Relaxed structures from a DFT study of interstitial H in amorphous In-Zn oxide (In:Zn = 1:2)

They can include metastable forms and reference structures, such as a clean host or a free molecule. Learned potentials proposed many of the starting structures, and made any amorphous part.

A periodic cell (HIn24O84Zn48, charge -1), relaxed in r2SCAN:
157
Lattice="12.4829 0 0 0 12.4829 0 0 0 12.4829" pbc="T T T"
O 12.328 11.884 0.026
Zn 2.592 0.034 0.063
In 4.908 7.9 0.283
O 8.113 3.684 0.559
O 11.619 2.907 0.728
O 2.386 4.531 0.671
O 8.969 6.817 0.721
In 8.411 8.995 0.666
Zn 11.532 0.958 0.831
O 11.511 8.495 0.827
Zn 5.624 11.416 0.806
O 2.836 7.71 0.91
O 7.518 11.116 0.87
O 9.525 0.836 0.982
O 2.336 10.769 1.009
O 2.223 1.585 1.144
O 5.086 2.786 1.101
O 5.756 6.027 1.075
Zn 9.703 2.878 1.275
Zn 4.264 4.572 1.43
O 11.398 5.706 1.359
In 0.49 4.431 1.59
O 5.182 9.613 1.693
Zn 6.839 3.084 1.948
In 0.602 11.235 2.136
Zn 3.885 1.666 2.186
Zn 12.346 7.675 2.312
O 4.778 12.397 2.438
In 8.364 12.166 2.466
O 12.275 0.594 2.642
In 9.589 6.004 2.633
O 8.459 8.888 2.74
Zn 2.784 7.226 2.81
In 3.61 10.589 2.763
O 9.698 3.864 2.985
O 1.068 6.288 2.993
O 7.466 1.494 3.082
O 3.796 5.568 3.12
Zn 5.805 6.051 3.129
Zn 6.605 9.41 3.127
O 12.407 9.59 3.248
Zn 1.325 1.654 3.293
O 6.278 4.211 3.431
O 9.943 11.251 3.355
O 0.621 3.57 3.458
O 2.058 11.647 3.624
O 10.913 7.283 3.679
O 3.131 2.473 3.785
Zn 5.885 0.541 3.941
O 2.992 8.859 3.893
In 10.273 9.279 3.868
O 6.893 11.247 3.941
O 5.757 7.82 3.964
Zn 11.053 0.102 4.07
Zn 11.292 3.482 4.096
Zn 8.706 2.566 4.156
O 8.404 6.164 4.331
In 2.535 4.454 4.352
Zn 12.37 6.135 4.594
Zn 1.215 9.235 4.693
O 10.47 1.838 4.754
Zn 7.169 7.324 5.207
O 1.164 1.394 5.332
Zn 4.358 8.388 5.287
In 5.917 3.718 5.394
Zn 1.442 11.975 5.432
O 5.364 1.575 5.487
O 10.98 4.852 5.532
O 0.508 7.698 5.655
O 7.941 3.146 5.834
Zn 7.226 10.9 5.772
O 11.725 11.976 5.802
In 3.144 1.839 5.926
O 1.285 5.112 5.902
O 10.453 9.34 6.03
O 3.878 3.883 6.059
In 8.879 5.142 6.125
O 7.254 9.027 6.198
O 6.66 5.632 6.287
O 3.762 6.92 6.386
O 1.242 10.275 6.375
In 11.668 1.393 6.513
O 3.349 12.312 6.516
Zn 11.331 7.593 6.61
O 4.671 9.832 6.594
Zn 5.24 0.118 6.907
Zn 12.284 4.34 6.863
H 0.256 2.708 7
Zn 11.8 10.483 6.967
Zn 8.108 1.669 7.119
In 1.804 6.863 7.098
Zn 8.916 8.778 7.105
O 7.207 12.295 7.073
O 9.601 6.946 7.178
Zn 5.259 6.269 7.4
In 2.944 10.417 7.556
O 9.97 1.644 7.71
Zn 3.295 4.207 7.939
Zn 6.066 9.424 7.91
O 2.567 2.384 8.149
O 8.877 4.656 8.231
O 12.278 6.839 8.248
O 2.18 8.533 8.543
O 5.21 4.537 8.641
O 5.051 0.868 8.742
O 11.944 3.995 8.715
Zn 10.042 3.296 8.826
O 2.426 5.688 8.82
O 5.523 7.668 8.796
O 7.467 2.094 8.937
O 8.23 9.128 8.866
O 11.699 10.263 8.905
O 12.186 0.618 9.044
Zn 5.621 2.668 8.984
Zn 7.186 4.887 9.162
In 9.868 6.367 9.206
In 0.809 2.377 9.303
O 5.924 10.668 9.421
O 2.723 11.382 9.381
In 6.97 12.481 9.412
Zn 10.284 0.784 9.479
Zn 3.307 0.939 9.492
In 0.241 8.394 9.626
In 3.613 7.473 9.664
Zn 0.563 5.348 9.779
In 9.785 9.978 9.895
O 9.004 11.961 10.005
Zn 7.034 8.098 10.059
O 7.967 6.384 10.226
In 0.726 11.667 10.226
O 10.65 8.044 10.314
Zn 4.342 10.801 10.495
O 9.927 2.42 10.605
O 1.839 0.935 10.836
Zn 4.694 4.508 10.752
O 10.687 5.29 10.82
O 4.023 2.699 10.851
O 6.639 4.131 10.916
O 0.839 3.648 10.953
O 0.745 6.807 11.124
O 0.726 9.763 11.147
Zn 8.001 2.634 11.158
O 3.854 9.019 11.17
O 4.066 6.222 11.279
O 7.036 0.924 11.443
Zn 11.33 3.568 11.406
Zn 5.268 1.619 11.943
O 4.461 12.185 11.941
Zn 2.303 2.787 12.016
O 6.814 8.293 11.972
O 9.656 10.235 11.986
Zn 8.638 12.207 12.026
In 11.062 6.852 12.12
In 7.485 5.633 12.239
Zn 2.258 6.219 12.184
Zn 2.21 9.238 12.283
Zn 11.577 10.117 12.389

A periodic cell (HIn24O84Zn48, charge -1), relaxed in HSE06:
157
Lattice="12.4829 0 0 0 12.4829 0 0 0 12.4829" pbc="T T T"
Zn 2.573 0.011 0.034
O 12.324 11.852 0.159
In 4.904 7.904 0.265
O 8.102 3.674 0.566
O 11.619 2.909 0.739
O 2.354 4.537 0.667
O 8.943 6.81 0.735
In 8.396 8.987 0.658
O 11.564 8.471 0.769
Zn 5.613 11.406 0.82
Zn 11.53 0.958 0.889
O 2.849 7.715 0.887
O 7.517 11.124 0.887
O 9.522 0.824 1.011
O 2.343 10.762 1.019
O 2.22 1.569 1.108
O 5.071 2.777 1.108
O 5.74 6.026 1.056
Zn 9.703 2.885 1.283
O 11.358 5.681 1.338
Zn 4.237 4.557 1.43
In 0.474 4.458 1.601
O 5.175 9.602 1.694
Zn 6.82 3.076 1.96
In 0.614 11.258 2.147
Zn 3.852 1.645 2.172
Zn 12.321 7.719 2.312
O 4.751 12.383 2.447
In 8.356 12.16 2.48
In 9.589 6.011 2.639
O 12.28 0.602 2.703
O 8.471 8.92 2.72
Zn 2.765 7.217 2.78
In 3.603 10.568 2.755
O 1.037 6.314 2.946
O 9.687 3.874 2.991
O 7.469 1.49 3.09
O 3.77 5.557 3.115
Zn 5.776 6.051 3.109
Zn 6.606 9.41 3.121
O 12.363 9.626 3.239
Zn 1.29 1.699 3.337
O 6.271 4.221 3.44
O 0.61 3.613 3.465
O 9.847 11.278 3.518
O 10.9 7.304 3.663
O 2.048 11.563 3.656
O 3.117 2.477 3.775
Zn 5.879 0.533 3.933
O 2.987 8.839 3.873
In 10.261 9.293 3.883
O 6.866 11.244 3.94
O 5.771 7.811 3.962
Zn 11.05 0.103 4.11
Zn 11.275 3.501 4.11
Zn 8.705 2.568 4.165
In 2.55 4.443 4.367
O 8.435 6.175 4.352
Zn 12.389 6.154 4.574
Zn 1.21 9.259 4.67
O 10.472 1.855 4.777
Zn 7.171 7.32 5.209
Zn 4.345 8.364 5.265
O 1.191 1.41 5.351
In 5.929 3.724 5.394
Zn 1.443 11.992 5.446
O 5.368 1.585 5.477
O 10.985 4.88 5.536
O 0.519 7.705 5.641
O 7.942 3.162 5.841
Zn 7.276 10.913 5.754
O 11.748 12.01 5.843
In 3.166 1.831 5.912
O 1.305 5.126 5.887
O 3.892 3.867 6.05
O 10.461 9.331 6.038
In 8.886 5.153 6.138
O 7.276 9.04 6.202
O 6.665 5.632 6.288
O 3.76 6.909 6.385
O 1.246 10.278 6.373
In 11.654 1.419 6.529
O 3.372 12.317 6.513
Zn 11.345 7.588 6.616
O 4.663 9.805 6.574
Zn 5.261 0.146 6.916
Zn 12.3 4.364 6.852
H 0.271 2.702 6.986
Zn 11.803 10.481 6.958
Zn 8.114 1.686 7.133
In 1.81 6.875 7.09
Zn 8.923 8.763 7.117
O 7.223 12.302 7.065
O 9.617 6.939 7.204
Zn 5.254 6.259 7.399
In 2.956 10.405 7.516
O 9.973 1.67 7.725
Zn 3.298 4.196 7.932
Zn 6.057 9.415 7.886
O 2.561 2.377 8.148
O 8.876 4.668 8.242
O 12.321 6.854 8.232
O 2.189 8.533 8.54
O 5.215 4.523 8.639
O 11.972 3.986 8.7
O 5.064 0.855 8.758
Zn 10.065 3.325 8.838
O 2.441 5.692 8.801
O 5.522 7.666 8.793
O 7.465 2.083 8.948
O 8.271 9.095 8.892
O 11.703 10.259 8.906
O 12.182 0.618 9.041
Zn 5.62 2.654 9.043
Zn 7.186 4.878 9.174
In 9.826 6.387 9.231
In 0.81 2.364 9.293
O 2.747 11.362 9.332
O 5.951 10.667 9.396
In 6.985 12.476 9.41
Zn 10.274 0.798 9.483
Zn 3.302 0.926 9.461
In 0.252 8.384 9.629
In 3.615 7.479 9.651
Zn 0.574 5.347 9.758
In 9.797 9.975 9.904
O 9.015 11.953 10.014
Zn 7.027 8.1 10.065
In 0.757 11.634 10.114
O 7.95 6.376 10.26
O 10.667 8.039 10.307
Zn 4.368 10.797 10.473
O 9.934 2.431 10.608
Zn 4.693 4.518 10.737
O 1.826 0.88 10.801
O 4.025 2.7 10.846
O 10.699 5.295 10.798
O 0.84 3.623 10.934
O 6.635 4.122 10.923
O 0.752 6.803 11.104
O 0.734 9.796 11.116
Zn 8.001 2.622 11.157
O 3.857 9.019 11.153
O 4.061 6.231 11.258
O 7.033 0.916 11.435
Zn 11.343 3.57 11.413
Zn 5.254 1.605 11.944
O 4.462 12.17 11.933
Zn 2.295 2.784 12.011
O 6.796 8.332 11.974
O 9.649 10.209 11.986
Zn 8.627 12.204 12.041
In 11.07 6.837 12.11
Zn 2.264 6.224 12.173
In 7.479 5.605 12.259
Zn 2.218 9.257 12.27
Zn 11.576 10.116 12.371

A periodic cell (HIn24O84Zn48, charge -1), relaxed in r2SCAN:
157
Lattice="12.4829 0 0 0 12.4829 0 0 0 12.4829" pbc="T T T"
Zn 2.439 0.027 0.024
In 4.91 7.971 0.308
O 12.293 11.901 0.303
O 2.322 4.569 0.629
In 8.43 9.06 0.589
O 11.619 2.981 0.697
O 8.047 3.813 0.696
O 8.976 6.857 0.72
O 11.388 8.546 0.847
O 7.507 11.199 0.773
Zn 5.588 11.488 0.783
Zn 11.504 1.038 0.931
O 9.478 0.959 0.973
O 2.179 1.641 1.037
O 2.867 7.796 0.96
O 5.01 2.833 1.131
O 5.702 6.085 1.129
O 2.313 10.82 1.091
Zn 9.705 3.001 1.266
Zn 4.213 4.626 1.417
O 11.365 5.771 1.378
In 0.455 4.488 1.586
O 5.157 9.695 1.689
Zn 6.747 3.135 2.007
Zn 3.759 1.682 2.168
In 0.577 11.377 2.239
Zn 12.291 7.775 2.317
In 8.3 12.249 2.398
O 4.755 12.469 2.444
In 9.586 6.081 2.654
O 8.433 8.979 2.661
O 12.252 0.769 2.775
In 3.576 10.691 2.814
O 1.054 6.435 2.906
Zn 2.794 7.317 2.852
O 9.735 3.948 2.994
O 7.434 1.558 3.108
O 3.736 5.604 3.128
Zn 6.577 9.452 3.082
Zn 5.75 6.098 3.156
O 12.393 9.671 3.268
O 9.928 11.424 3.289
Zn 1.232 1.76 3.514
O 0.639 3.737 3.503
O 6.188 4.262 3.476
In 10.231 9.442 3.721
O 2.043 11.824 3.7
O 10.871 7.395 3.755
O 3.07 2.425 3.858
O 2.975 8.952 3.945
O 6.87 11.289 3.897
Zn 5.852 0.589 3.964
O 5.757 7.87 3.971
Zn 8.729 2.638 4.107
Zn 10.983 0.226 4.161
Zn 11.301 3.628 4.156
In 2.625 4.435 4.428
O 8.406 6.181 4.357
Zn 0.149 6.045 4.558
Zn 1.152 9.229 4.736
O 10.492 2.002 4.803
Zn 7.167 7.338 5.226
Zn 4.382 8.451 5.306
In 5.924 3.744 5.434
O 11.015 5.047 5.538
Zn 1.333 12.088 5.498
O 1.087 1.634 5.599
O 5.373 1.585 5.552
O 0.46 7.668 5.709
Zn 7.19 10.833 5.706
O 7.934 3.165 5.791
O 11.765 12.113 5.832
Zn 11.001 7.479 5.861
O 10.38 9.395 5.852
In 3.16 1.858 6.041
O 1.345 5.098 5.955
O 3.912 3.903 6.119
In 8.858 5.138 6.163
O 7.269 9.006 6.223
O 6.664 5.65 6.317
O 3.771 6.976 6.389
O 1.182 10.303 6.368
O 3.281 12.304 6.48
In 11.656 1.599 6.588
O 4.724 9.887 6.627
Zn 5.167 -0.001 6.921
Zn 7.927 1.516 6.859
Zn 11.683 10.498 6.902
O 7.107 12.21 7.018
Zn 12.198 4.798 7.087
In 1.816 6.867 7.123
O 9.63 6.979 7.14
Zn 8.97 8.852 7.12
Zn 5.253 6.291 7.423
O 9.768 1.429 7.507
In 2.916 10.377 7.486
H 9.843 10.989 7.828
O 11.911 3.177 7.983
Zn 3.281 4.202 8.008
Zn 6.134 9.455 7.975
O 2.59 2.376 8.17
O 8.968 4.584 8.238
O 12.323 6.38 8.366
O 2.14 8.502 8.555
Zn 10.228 12.433 8.602
O 5.044 0.902 8.723
O 7.463 2.103 8.734
O 5.247 4.554 8.653
O 12.16 0.433 8.804
Zn 5.646 2.694 8.805
O 5.527 7.676 8.823
Zn 9.461 2.797 8.865
O 2.515 5.725 8.868
O 8.185 9.079 8.872
O 11.864 10.113 8.865
In 10.009 6.285 9.129
In 0.767 2.184 9.245
Zn 7.27 4.868 9.216
O 2.799 11.347 9.305
In 6.966 0.066 9.438
O 5.939 10.732 9.444
Zn 3.343 0.976 9.568
In 3.627 7.499 9.706
In 0.255 8.322 9.654
In 9.78 9.976 9.815
Zn 0.661 5.372 9.936
In 0.776 11.517 9.946
Zn 7.093 7.981 10.044
O 8.954 12.018 10.041
O 8.118 6.33 10.246
O 10.675 8.022 10.253
Zn 4.358 10.824 10.497
O 1.723 0.822 10.737
O 9.718 2.558 10.731
Zn 4.676 4.509 10.724
O 11.008 5.324 10.72
O 0.758 3.594 10.759
O 3.913 2.724 10.857
O 6.611 4.205 10.972
O 0.832 6.909 11.195
O 3.843 9.057 11.193
O 0.721 9.809 11.181
Zn 11.244 3.514 11.328
O 4.098 6.242 11.318
O 6.941 1.037 11.435
Zn 7.918 2.733 11.431
O 9.684 10.246 11.9
O 4.37 12.227 11.933
Zn 5.163 1.663 11.961
Zn 2.226 2.85 11.97
O 6.835 8.194 11.969
Zn 8.691 12.35 11.961
In 11.016 6.883 12.116
In 7.42 5.738 12.28
Zn 2.32 6.313 12.261
Zn 2.205 9.319 12.332
Zn 11.586 10.175 12.39

A periodic cell (HIn24O84Zn48, charge -1), relaxed in HSE06:
157
Lattice="12.4829 0 0 0 12.4829 0 0 0 12.4829" pbc="T T T"
Zn 2.45 0.021 0.002
In 4.906 7.971 0.291
O 12.259 11.882 0.361
O 2.291 4.577 0.629
In 8.415 9.06 0.584
O 11.621 2.986 0.706
O 8.038 3.815 0.703
O 8.959 6.857 0.737
O 11.432 8.524 0.804
O 7.508 11.214 0.785
Zn 5.581 11.483 0.796
O 2.878 7.801 0.942
O 9.473 0.957 0.995
Zn 11.498 1.039 0.961
O 2.184 1.632 1.006
O 4.996 2.827 1.143
O 5.691 6.085 1.113
O 2.309 10.822 1.085
Zn 9.703 3.009 1.272
Zn 4.193 4.617 1.413
O 11.337 5.758 1.368
In 0.437 4.506 1.596
O 5.15 9.686 1.684
Zn 6.734 3.133 2.016
Zn 3.731 1.67 2.168
In 0.589 11.385 2.246
Zn 12.265 7.798 2.325
In 8.296 12.248 2.408
O 4.733 12.457 2.449
O 8.442 9.015 2.643
In 9.586 6.083 2.662
O 12.258 0.764 2.801
Zn 2.78 7.309 2.826
In 3.567 10.674 2.796
O 1.033 6.451 2.878
O 9.725 3.953 3
O 7.438 1.555 3.113
O 3.716 5.594 3.123
Zn 5.729 6.097 3.138
Zn 6.576 9.451 3.075
O 12.365 9.694 3.266
O 9.863 11.444 3.392
O 0.623 3.772 3.51
O 6.184 4.269 3.486
Zn 1.191 1.799 3.558
O 10.846 7.422 3.737
In 10.217 9.462 3.738
O 2.044 11.774 3.708
O 3.048 2.43 3.859
O 2.973 8.941 3.925
O 6.851 11.284 3.894
Zn 5.85 0.58 3.957
O 5.767 7.862 3.97
Zn 8.731 2.638 4.118
Zn 10.989 0.23 4.186
Zn 11.281 3.648 4.174
In 2.645 4.429 4.438
O 8.43 6.185 4.374
Zn 0.192 6.043 4.554
Zn 1.149 9.23 4.722
O 10.501 2.013 4.826
Zn 7.168 7.335 5.227
Zn 4.37 8.434 5.291
In 5.935 3.742 5.433
O 5.367 1.594 5.54
O 11.019 5.08 5.539
Zn 1.343 12.086 5.501
O 1.097 1.627 5.614
O 0.464 7.66 5.702
Zn 7.211 10.84 5.697
O 7.936 3.173 5.801
Zn 10.991 7.458 5.835
O 1.369 5.101 5.946
O 10.385 9.381 5.857
O 11.776 12.116 5.855
In 3.166 1.852 6.033
O 3.927 3.888 6.109
In 8.853 5.146 6.176
O 7.283 9.014 6.221
O 6.664 5.646 6.318
O 3.759 6.966 6.384
O 1.199 10.296 6.361
O 3.298 12.31 6.48
In 11.66 1.59 6.6
O 4.714 9.859 6.621
Zn 5.182 0.034 6.935
Zn 7.951 1.517 6.872
Zn 11.697 10.481 6.894
O 7.116 12.218 7.004
Zn 12.208 4.805 7.077
In 1.814 6.87 7.123
Zn 8.971 8.834 7.127
O 9.637 6.969 7.153
Zn 5.243 6.288 7.416
O 9.786 1.432 7.531
In 2.929 10.374 7.463
H 9.83 10.964 7.876
O 11.957 3.167 7.956
Zn 3.289 4.196 7.995
Zn 6.132 9.446 7.965
O 2.601 2.368 8.163
O 8.969 4.597 8.244
O 12.335 6.376 8.357
O 5.257 4.545 8.649
O 2.136 8.495 8.552
Zn 10.237 12.443 8.636
O 5.061 0.899 8.743
O 7.471 2.092 8.742
O 12.173 0.434 8.805
Zn 5.661 2.688 8.844
O 2.531 5.727 8.85
O 5.519 7.668 8.825
Zn 9.446 2.805 8.877
O 8.193 9.059 8.885
O 11.871 10.108 8.863
In 10.009 6.291 9.137
In 0.783 2.176 9.232
Zn 7.273 4.887 9.225
O 2.811 11.33 9.275
In 6.978 0.064 9.444
O 5.955 10.74 9.425
Zn 3.348 0.974 9.557
In 3.619 7.501 9.697
In 0.257 8.326 9.657
In 9.774 9.967 9.813
Zn 0.666 5.377 9.927
In 0.798 11.502 9.895
Zn 7.087 7.973 10.05
O 8.953 12.011 10.061
O 10.686 8.019 10.242
O 8.127 6.332 10.27
Zn 4.372 10.82 10.477
O 1.725 0.795 10.709
O 9.72 2.578 10.741
O 0.755 3.582 10.733
Zn 4.682 4.524 10.708
O 11.012 5.339 10.722
O 3.917 2.736 10.854
O 6.614 4.216 10.974
O 0.853 6.916 11.166
O 3.848 9.054 11.178
O 0.727 9.833 11.161
Zn 11.255 3.525 11.332
O 4.091 6.251 11.302
O 6.939 1.047 11.429
Zn 7.918 2.741 11.436
O 9.674 10.204 11.889
O 4.382 12.219 11.921
Zn 5.153 1.663 11.962
Zn 2.222 2.86 11.961
O 6.826 8.207 11.976
Zn 8.67 12.363 11.974
In 10.999 6.88 12.115
In 7.421 5.73 12.293
Zn 2.322 6.319 12.253
Zn 2.21 9.328 12.315
Zn 11.582 10.171 12.371

A periodic cell (HIn24O84Zn48, charge -1), relaxed in r2SCAN:
157
Lattice="12.4829 0 0 0 12.4829 0 0 0 12.4829" pbc="T T T"
Zn 2.684 0.092 0.146
O 12.279 11.841 0.082
In 4.886 7.953 0.306
O 11.631 2.929 0.63
O 8.15 3.765 0.587
O 2.326 4.537 0.618
In 8.384 8.998 0.631
O 8.968 6.819 0.734
Zn 11.472 0.969 0.776
O 9.498 0.916 0.909
O 11.348 8.471 0.889
O 7.532 11.162 0.865
Zn 5.639 11.461 0.87
O 2.817 7.77 0.975
O 2.322 10.815 1.02
O 2.311 1.685 1.146
O 5.082 2.85 1.097
O 5.701 6.08 1.124
Zn 9.741 2.953 1.284
Zn 4.23 4.629 1.408
O 11.379 5.727 1.376
In 0.45 4.421 1.588
O 5.171 9.66 1.716
Zn 6.841 3.151 1.922
In 0.567 11.272 2.134
Zn 3.984 1.709 2.227
Zn 12.319 7.664 2.306
O 12.372 0.737 2.536
In 8.437 12.216 2.456
O 4.777 12.409 2.504
In 9.601 6.011 2.659
O 8.443 8.99 2.7
In 3.565 10.643 2.8
O 1.075 6.317 2.945
Zn 2.81 7.257 2.867
O 7.419 1.519 3.012
O 9.76 3.88 3.024
O 10.229 11.379 3.036
Zn 1.429 1.73 3.103
O 3.764 5.556 3.146
Zn 5.792 6.104 3.159
Zn 6.593 9.488 3.188
O 12.471 9.569 3.201
O 6.266 4.25 3.426
O 0.59 3.593 3.48
O 2.004 11.784 3.639
In 10.285 9.411 3.671
O 3.13 2.414 3.847
O 10.888 7.339 3.766
O 3.002 8.912 3.937
O 7.01 11.304 3.948
Zn 11.294 0.222 4
Zn 5.947 0.529 4.006
O 5.734 7.883 3.997
Zn 8.625 2.613 4.085
Zn 11.278 3.364 4.279
O 8.355 6.223 4.305
In 2.55 4.404 4.386
Zn 0.041 5.985 4.549
O 10.281 1.731 4.704
Zn 1.194 9.18 4.699
Zn 7.158 7.413 5.245
In 5.894 3.777 5.386
Zn 4.387 8.511 5.366
O 1.168 1.622 5.471
O 5.385 1.561 5.55
O 10.986 4.925 5.49
Zn 1.38 12.063 5.473
O 0.456 7.642 5.672
O 7.895 3.181 5.798
O 10.383 9.421 5.826
Zn 7.707 11.054 5.763
O 11.813 12.068 5.795
O 1.317 5.075 5.945
Zn 11.028 7.526 5.894
In 3.253 1.853 6.018
H 0.463 1.79 6.11
O 3.89 3.921 6.078
In 8.827 5.167 6.081
In 9.791 0.128 6.175
O 7.229 9.159 6.174
O 6.631 5.691 6.276
O 1.214 10.254 6.327
O 3.757 7.04 6.446
O 3.166 12.318 6.541
O 4.626 9.992 6.705
Zn 11.799 10.419 6.864
Zn 5.095 12.284 6.906
Zn 12.175 4.763 7.04
Zn 8.921 8.83 7.047
In 1.786 6.868 7.104
O 9.61 6.992 7.073
Zn 7.669 1.791 7.173
O 7.012 12.306 7.19
Zn 5.252 6.289 7.455
In 2.81 10.384 7.62
O 9.552 1.378 7.783
Zn 6.125 9.519 7.934
Zn 3.254 4.248 7.961
O 2.586 2.378 8.132
O 11.888 3.293 8.128
O 8.979 4.625 8.14
O 12.255 6.431 8.331
Zn 10.015 3.099 8.558
O 2.051 8.513 8.569
O 4.947 0.792 8.715
O 5.153 4.611 8.675
O 2.449 5.745 8.85
O 5.48 7.738 8.801
O 8.182 9.076 8.813
O 11.564 10.064 8.754
O 7.174 2.43 8.928
Zn 5.256 2.657 9.062
In 9.925 6.318 9.105
In 0.768 2.19 9.179
Zn 7.264 4.597 9.173
O 12.091 0.469 9.348
In 6.886 0.061 9.42
Zn 10.21 0.732 9.543
Zn 3.25 0.815 9.506
O 5.931 10.682 9.509
O 2.655 11.328 9.463
In 0.135 8.333 9.588
In 3.584 7.52 9.678
In 9.718 9.953 9.844
Zn 0.611 5.365 9.874
Zn 7.053 7.948 9.992
O 8.884 11.929 10.021
O 8.032 6.267 10.147
O 10.601 7.99 10.301
O 9.829 2.465 10.495
In 0.732 11.659 10.468
Zn 4.357 10.81 10.552
O 0.796 3.599 10.727
Zn 4.705 4.635 10.745
O 10.906 5.272 10.684
O 4.044 2.783 10.812
O 1.891 0.953 10.908
O 6.587 4.208 11.039
Zn 7.984 2.727 11.232
O 0.741 6.875 11.186
O 3.799 9.055 11.206
O 0.625 9.703 11.17
Zn 11.294 3.489 11.278
O 4.031 6.305 11.328
O 7.017 1.014 11.399
Zn 5.264 1.702 11.94
Zn 2.276 2.831 11.916
O 6.824 8.156 11.944
O 9.617 10.208 11.93
O 4.503 12.235 11.975
Zn 8.576 12.235 11.998
In 11.02 6.818 12.1
In 7.438 5.729 12.239
Zn 2.243 6.291 12.25
Zn 2.151 9.251 12.306
Zn 11.495 10.066 12.409

A periodic cell (HIn24O84Zn48, charge -1), relaxed in HSE06:
157
Lattice="12.4829 0 0 0 12.4829 0 0 0 12.4829" pbc="T T T"
Zn 2.7 0.091 0.148
O 12.282 11.83 0.104
In 4.882 7.947 0.289
O 11.634 2.931 0.64
O 8.141 3.759 0.585
O 2.299 4.541 0.616
In 8.379 8.988 0.626
O 8.951 6.813 0.747
Zn 11.468 0.962 0.801
O 11.373 8.457 0.848
O 9.497 0.912 0.92
O 7.534 11.17 0.874
Zn 5.637 11.448 0.889
O 2.829 7.772 0.956
O 2.323 10.811 1.018
O 2.314 1.679 1.15
O 5.078 2.837 1.111
O 5.686 6.077 1.112
Zn 9.739 2.961 1.284
Zn 4.214 4.614 1.406
O 11.35 5.713 1.36
In 0.435 4.447 1.591
O 5.165 9.646 1.718
Zn 6.835 3.151 1.934
In 0.586 11.273 2.135
Zn 3.978 1.691 2.235
Zn 12.29 7.689 2.308
In 8.43 12.215 2.461
O 4.764 12.389 2.52
O 12.385 0.719 2.551
In 9.6 6.014 2.666
O 8.45 9.004 2.683
Zn 2.791 7.247 2.842
In 3.56 10.617 2.788
O 1.05 6.334 2.909
O 7.43 1.516 3.022
O 9.748 3.887 3.026
Zn 1.413 1.771 3.082
O 3.738 5.544 3.141
Zn 5.761 6.103 3.147
O 10.201 11.392 3.069
Zn 6.599 9.483 3.188
O 12.448 9.59 3.192
O 6.253 4.255 3.439
O 0.589 3.62 3.472
O 2.009 11.722 3.65
O 10.87 7.36 3.746
In 10.271 9.429 3.681
O 3.121 2.417 3.848
O 2.994 8.896 3.921
Zn 11.293 0.225 4.01
Zn 5.954 0.518 4.007
O 5.739 7.877 4.004
O 7.011 11.3 3.951
Zn 8.635 2.603 4.104
Zn 11.27 3.387 4.28
O 8.379 6.226 4.324
In 2.567 4.392 4.4
Zn 0.076 5.989 4.542
O 10.299 1.743 4.716
Zn 1.188 9.188 4.689
Zn 7.155 7.404 5.25
In 5.903 3.771 5.39
Zn 4.365 8.492 5.36
O 1.181 1.618 5.464
O 5.374 1.559 5.543
O 10.993 4.954 5.484
Zn 1.387 12.06 5.473
O 0.457 7.637 5.665
O 7.894 3.188 5.809
O 10.381 9.409 5.816
Zn 7.719 11.067 5.771
O 11.818 12.076 5.809
O 1.332 5.079 5.931
Zn 11.013 7.513 5.862
In 3.254 1.848 6.005
H 0.477 1.779 6.099
O 3.901 3.901 6.076
In 8.827 5.173 6.091
In 9.804 0.138 6.184
O 7.237 9.16 6.183
O 6.631 5.682 6.28
O 1.218 10.251 6.329
O 3.743 7.023 6.445
O 3.174 12.331 6.563
O 4.596 9.967 6.703
Zn 11.796 10.41 6.852
Zn 5.1 12.327 6.936
Zn 12.177 4.782 7.033
In 1.781 6.871 7.103
O 9.616 6.99 7.083
Zn 8.924 8.821 7.057
Zn 7.696 1.799 7.203
O 7.015 12.325 7.216
Zn 5.24 6.276 7.452
In 2.804 10.385 7.616
O 9.578 1.387 7.787
Zn 6.106 9.503 7.919
Zn 3.253 4.233 7.964
O 2.572 2.364 8.132
O 11.905 3.305 8.116
O 9.002 4.641 8.138
O 12.269 6.441 8.323
Zn 10.033 3.112 8.565
O 2.049 8.511 8.568
O 5.143 4.602 8.672
O 11.537 10.039 8.74
O 4.97 0.801 8.755
O 2.453 5.748 8.835
O 5.472 7.725 8.803
O 8.195 9.068 8.83
O 7.201 2.473 8.941
Zn 5.29 2.658 9.109
In 9.922 6.329 9.111
In 0.758 2.194 9.17
Zn 7.277 4.606 9.173
In 6.892 0.028 9.425
O 12.102 0.474 9.381
O 2.653 11.332 9.449
Zn 10.209 0.737 9.548
Zn 3.238 0.819 9.472
O 5.924 10.672 9.493
In 0.133 8.338 9.581
In 3.578 7.524 9.667
In 9.718 9.945 9.847
Zn 0.612 5.373 9.868
Zn 7.052 7.942 9.993
O 8.893 11.922 10.032
O 8.042 6.268 10.16
O 10.611 7.984 10.299
O 9.844 2.473 10.496
Zn 4.356 10.812 10.544
In 0.75 11.677 10.486
O 0.795 3.591 10.71
Zn 4.713 4.652 10.728
O 10.915 5.281 10.678
O 4.049 2.799 10.825
O 1.907 0.946 10.912
O 6.59 4.227 11.041
O 0.627 9.723 11.145
Zn 7.982 2.726 11.21
O 0.747 6.885 11.171
O 3.801 9.052 11.193
Zn 11.303 3.498 11.286
O 4.024 6.316 11.31
O 7.014 1.012 11.375
Zn 5.26 1.696 11.941
Zn 2.271 2.829 11.912
O 9.605 10.179 11.924
O 6.818 8.161 11.952
O 4.516 12.225 11.983
Zn 8.564 12.241 12.006
In 11.023 6.814 12.092
In 7.441 5.72 12.249
Zn 2.247 6.294 12.239
Zn 2.155 9.255 12.288
Zn 11.489 10.063 12.388
